Relaxed structures from a DFT study of CoCp2 adsorbed on bare Mo(110)

They can include metastable forms and reference structures, such as a clean host or a free molecule. Learned potentials proposed many of the starting structures, and made any amorphous part.

A slab (C10CoH10Mo64), relaxed in r2SCAN+rVV10 with the first 32 atoms held:
85
Lattice="10.8912 0 0 -3.6304 10.2683 0 0 0 28" pbc="T T F"
Mo 0.908 1.284 5
Mo 3.63 1.284 5
Mo 6.353 1.284 5
Mo 9.076 1.284 5
Mo 0 3.851 5
Mo 2.723 3.851 5
Mo 5.446 3.851 5
Mo 8.168 3.851 5
Mo -0.908 6.418 5
Mo 1.815 6.418 5
Mo 4.538 6.418 5
Mo 7.261 6.418 5
Mo -1.815 8.985 5
Mo 0.908 8.985 5
Mo 3.63 8.985 5
Mo 6.353 8.985 5
Mo 0 0 7.223
Mo 2.723 0 7.223
Mo 5.446 0 7.223
Mo 8.168 0 7.223
Mo -0.908 2.567 7.223
Mo 1.815 2.567 7.223
Mo 4.538 2.567 7.223
Mo 7.261 2.567 7.223
Mo -1.815 5.134 7.223
Mo 0.908 5.134 7.223
Mo 3.63 5.134 7.223
Mo 6.353 5.134 7.223
Mo -2.723 7.701 7.223
Mo 0 7.701 7.223
Mo 2.723 7.701 7.223
Mo 5.446 7.701 7.223
Mo 3.644 1.308 9.406
Mo 6.366 1.281 9.445
Mo 5.445 3.855 9.449
Mo 1.797 6.404 9.405
Mo 4.517 6.41 9.433
Mo 0.908 8.983 9.44
Mo 3.65 8.973 9.448
Mo 0.919 1.286 9.452
Mo 9.113 1.266 9.483
Mo -0.006 3.85 9.457
Mo 2.718 3.849 9.453
Mo 8.175 3.848 9.47
Mo -0.938 6.434 9.466
Mo 7.234 6.429 9.454
Mo -1.84 9.009 9.469
Mo 6.354 8.98 9.528
Mo 5.392 0.069 11.503
Mo 2.685 0.019 11.594
Mo -0.862 2.564 11.604
Mo 1.798 2.601 11.578
Mo 4.539 2.567 11.573
Mo 7.273 2.561 11.564
Mo -1.82 5.149 11.601
Mo 3.62 5.108 11.561
Mo 6.321 5.127 11.567
Mo 0.887 5.154 11.573
Mo 0.053 7.699 11.554
Mo 2.72 7.711 11.607
Mo 5.409 7.605 11.658
Mo 4.55 10.256 11.687
Mo 8.128 7.656 11.77
Mo 0.055 0.067 11.852
C -1.147 8.563 13.337
H 7.18 0.355 13.53
H 2.667 8.055 13.526
C 3.827 8.325 13.462
H -0.069 8.397 13.597
C -1.747 9.928 13.63
Co 6.156 8.936 13.673
C 4.162 9.732 13.849
C -2.05 7.537 13.891
H 2.523 0.43 14.073
H -1.624 6.626 14.295
H 4.706 6.483 14.424
C 4.675 7.562 14.393
C -2.99 9.668 14.402
C 7.791 8.233 14.609
C 4.858 9.75 15.098
H 0.381 0.12 15.17
C 5.132 8.413 15.436
H 7.435 7.782 15.524
H 8.731 0.365 15.668
H 5.642 8.088 16.329

A slab (C10CoH10Mo64), relaxed in rev-vdW-DF2 with the first 32 atoms held:
85
Lattice="10.9054 0 0 -3.6351 10.2817 0 0 0 28.0364" pbc="T T F"
Mo 0.909 1.286 5.007
Mo 3.635 1.286 5.007
Mo 6.361 1.286 5.007
Mo 9.088 1.286 5.007
Mo 0 3.856 5.007
Mo 2.727 3.856 5.007
Mo 5.453 3.856 5.007
Mo 8.179 3.856 5.007
Mo -0.909 6.426 5.007
Mo 1.817 6.426 5.007
Mo 4.544 6.426 5.007
Mo 7.27 6.426 5.007
Mo -1.817 8.997 5.007
Mo 0.909 8.997 5.007
Mo 3.635 8.997 5.007
Mo 6.361 8.997 5.007
Mo 0 0 7.232
Mo 2.727 0 7.232
Mo 5.453 0 7.232
Mo 8.179 0 7.232
Mo -0.909 2.57 7.232
Mo 1.817 2.57 7.232
Mo 4.544 2.57 7.232
Mo 7.27 2.57 7.232
Mo -1.817 5.141 7.232
Mo 0.909 5.141 7.232
Mo 3.635 5.141 7.232
Mo 6.361 5.141 7.232
Mo -2.727 7.711 7.232
Mo 0 7.711 7.232
Mo 2.727 7.711 7.232
Mo 5.453 7.711 7.232
Mo 3.649 1.311 9.416
Mo 1.799 6.414 9.418
Mo 4.522 6.418 9.444
Mo 0.908 8.994 9.449
Mo 0.92 1.288 9.463
Mo 6.376 1.283 9.454
Mo 9.125 1.268 9.495
Mo -0.006 3.856 9.467
Mo 2.722 3.854 9.464
Mo 5.453 3.859 9.46
Mo 8.185 3.855 9.481
Mo -0.942 6.443 9.477
Mo 7.241 6.44 9.468
Mo -1.845 9.018 9.478
Mo 3.654 8.983 9.459
Mo 6.363 8.993 9.543
Mo 5.399 0.064 11.516
Mo 2.686 0.019 11.6
Mo -0.864 2.568 11.621
Mo 1.802 2.607 11.592
Mo 4.545 2.571 11.588
Mo 7.282 2.566 11.578
Mo 3.623 5.113 11.575
Mo 6.33 5.133 11.586
Mo 0.887 5.162 11.587
Mo 9.08 5.155 11.611
Mo 0.051 7.711 11.568
Mo 2.721 7.721 11.62
Mo 5.412 7.613 11.675
Mo 4.555 10.271 11.69
Mo 8.136 7.679 11.785
Mo 0.06 0.071 11.866
C -1.138 8.578 13.357
H 7.162 0.331 13.534
C 3.836 8.308 13.49
H 2.675 8.027 13.562
H -0.048 8.41 13.611
Co 6.177 8.952 13.685
C -1.734 9.947 13.656
C -2.042 7.554 13.919
C 4.16 9.727 13.857
H 2.549 0.443 14.095
H -1.62 6.626 14.309
C 4.69 7.561 14.433
C -2.975 9.689 14.436
H 4.733 6.474 14.477
C 7.821 8.252 14.649
C 4.861 9.768 15.107
H 0.392 0.138 15.203
C 5.147 8.432 15.464
H 7.459 7.799 15.57
H 8.729 0.386 15.674
H 5.66 8.119 16.371

A slab (C10CoH10Mo64), relaxed in vdW-DF2 with the first 32 atoms held:
85
Lattice="11.1831 0 0 -3.7277 10.5435 0 0 0 28.7504" pbc="T T F"
Mo 0.932 1.318 5.134
Mo 3.727 1.318 5.134
Mo 6.523 1.318 5.134
Mo 9.319 1.318 5.134
Mo 0 3.954 5.134
Mo 2.796 3.954 5.134
Mo 5.592 3.954 5.134
Mo 8.387 3.954 5.134
Mo -0.932 6.59 5.134
Mo 1.864 6.59 5.134
Mo 4.66 6.59 5.134
Mo 7.456 6.59 5.134
Mo -1.864 9.226 5.134
Mo 0.932 9.226 5.134
Mo 3.727 9.226 5.134
Mo 6.523 9.226 5.134
Mo 0 0 7.417
Mo 2.796 0 7.417
Mo 5.592 0 7.417
Mo 8.387 0 7.417
Mo -0.932 2.636 7.417
Mo 1.864 2.636 7.417
Mo 4.66 2.636 7.417
Mo 7.456 2.636 7.417
Mo -1.864 5.272 7.417
Mo 0.932 5.272 7.417
Mo 3.727 5.272 7.417
Mo 6.523 5.272 7.417
Mo -2.796 7.907 7.417
Mo 0 7.907 7.417
Mo 2.796 7.907 7.417
Mo 5.592 7.907 7.417
Mo 0.954 1.324 9.685
Mo 3.744 1.308 9.72
Mo 6.536 1.321 9.688
Mo 9.334 1.314 9.717
Mo 0.001 3.956 9.717
Mo 2.796 3.955 9.695
Mo 5.589 3.952 9.717
Mo 8.386 3.955 9.713
Mo -0.947 6.588 9.688
Mo 1.849 6.595 9.715
Mo 4.645 6.58 9.676
Mo 7.44 6.598 9.72
Mo -1.868 9.231 9.724
Mo 0.926 9.227 9.705
Mo 3.724 9.223 9.726
Mo 6.521 9.227 9.718
Mo 2.778 0.03 11.949
Mo 8.402 0.026 11.915
Mo -0.922 2.649 11.895
Mo 1.874 2.641 11.887
Mo 7.487 2.628 11.89
Mo 4.672 2.661 11.87
Mo 0.923 5.249 11.876
Mo 3.717 5.274 11.891
Mo 6.511 5.263 11.895
Mo 9.291 5.283 11.888
Mo -0.038 7.913 11.937
Mo 2.836 7.855 11.9
Mo 8.354 7.893 11.92
Mo 0.025 0.031 11.966
Mo 5.622 0.004 11.96
Mo 5.57 7.887 11.969
Co 6.481 9.264 13.739
C 0.561 8.123 14.337
C 1.865 8.73 14.315
C -0.405 9.186 14.347
C 1.715 10.155 14.385
C 0.305 10.44 14.372
H 2.791 8.193 14.489
H 3.599 0.848 14.64
H 0.365 7.1 14.62
H -1.444 9.064 14.586
H 6.211 0.312 14.674
H 9.708 1.007 15.574
H 5.502 7.208 15.634
C 5.942 8.192 15.613
C 7.342 8.485 15.62
C 5.24 9.434 15.579
H 4.171 9.56 15.597
C 7.498 9.912 15.623
C 6.202 10.495 15.587
H 8.134 7.754 15.661
H -2.755 10.455 15.664
